Relaxed crystal structures

ReC4O4Cl (P21/c), relaxed in r2SCAN+rVV10:
{"group": "P2_1/c", "cell": {"a": 9.585, "b": 11.235, "c": 12.537, "beta": 108.49}, "sites": [["Re", "4e", 0.1014, 0.1207, 0.3252], ["Re", "4e", 0.3206, 0.6269, 0.2785], ["C", "4e", 0.0953, 0.0199, 0.1922], ["C", "4e", 0.1045, 0.2205, 0.4577], ["C", "4e", 0.2463, 0.0191, 0.4224], ["C", "4e", 0.2534, 0.2151, 0.3012], ["C", "4e", 0.3176, 0.5214, 0.4052], ["C", "4e", 0.3181, 0.7314, 0.1484], ["C", "4e", 0.4663, 0.7258, 0.3785], ["C", "4e", 0.4732, 0.5338, 0.2533], ["O", "4e", 0.0936, 0.5365, 0.6164], ["O", "4e", 0.1113, 0.2235, 0.0349], ["O", "4e", 0.3176, 0.0399, 0.9777], ["O", "4e", 0.3202, 0.7097, 0.5751], ["O", "4e", 0.3335, 0.5418, 0.9813], ["O", "4e", 0.3464, 0.2283, 0.7872], ["O", "4e", 0.4326, 0.5209, 0.7609], ["O", "4e", 0.4447, 0.2163, 0.5606], ["Cl", "4e", 0.1067, 0.7425, 0.3029], ["Cl", "4e", 0.113, 0.5044, 0.1514]]}

Na2ReO3 (P63/mcm), relaxed in r2SCAN+rVV10:
{"group": "P6_3/mcm", "cell": {"a": 5.52, "c": 12.016}, "sites": [["Na", "4c", "1/3", "2/3", 0.25], ["Na", "4d", "1/3", "2/3", 0], ["Re", "4e", 0, 0, 0.1545], ["O", "12k", 0.3214, 0, 0.1231]]}

Na2ReO3 (P21/m), relaxed in r2SCAN+rVV10:
{"group": "P2_1/m", "cell": {"a": 5.133, "b": 9.208, "c": 5.737, "beta": 108.45}, "sites": [["Re", "4f", 0.2071, 0.9284, 0.0019], ["Na", "2e", 0.2707, 0.25, -0.0202], ["Na", "2e", 0.7511, 0.25, 0.4762], ["Na", "4f", 0.2701, 0.0941, 0.5046], ["O", "4f", -0.0025, 0.076, 0.7503], ["O", "4f", 0.4926, 0.934, 0.8033], ["O", "2e", 0.4177, 0.75, 0.202], ["O", "2e", 0.0179, 0.75, 0.8028]]}

Ba5Re3O15I (P63cm), relaxed in r2SCAN+rVV10:
{"group": "P6_3cm", "cell": {"a": 11.034, "c": 7.806}, "sites": [["Ba", "4b", "1/3", "2/3", 0], ["Ba", "6c", 0.2729, 0, 0.2413], ["Re", "6c", 0.3924, 0, 0.7945], ["O", "6c", 0.3014, 0, 0.6134], ["O", "12d", 0.1304, 0.5525, 0.2555], ["O", "12d", 0.1312, 0.3907, 0.9344], ["I", "2a", 0, 0, 0.4801]]}
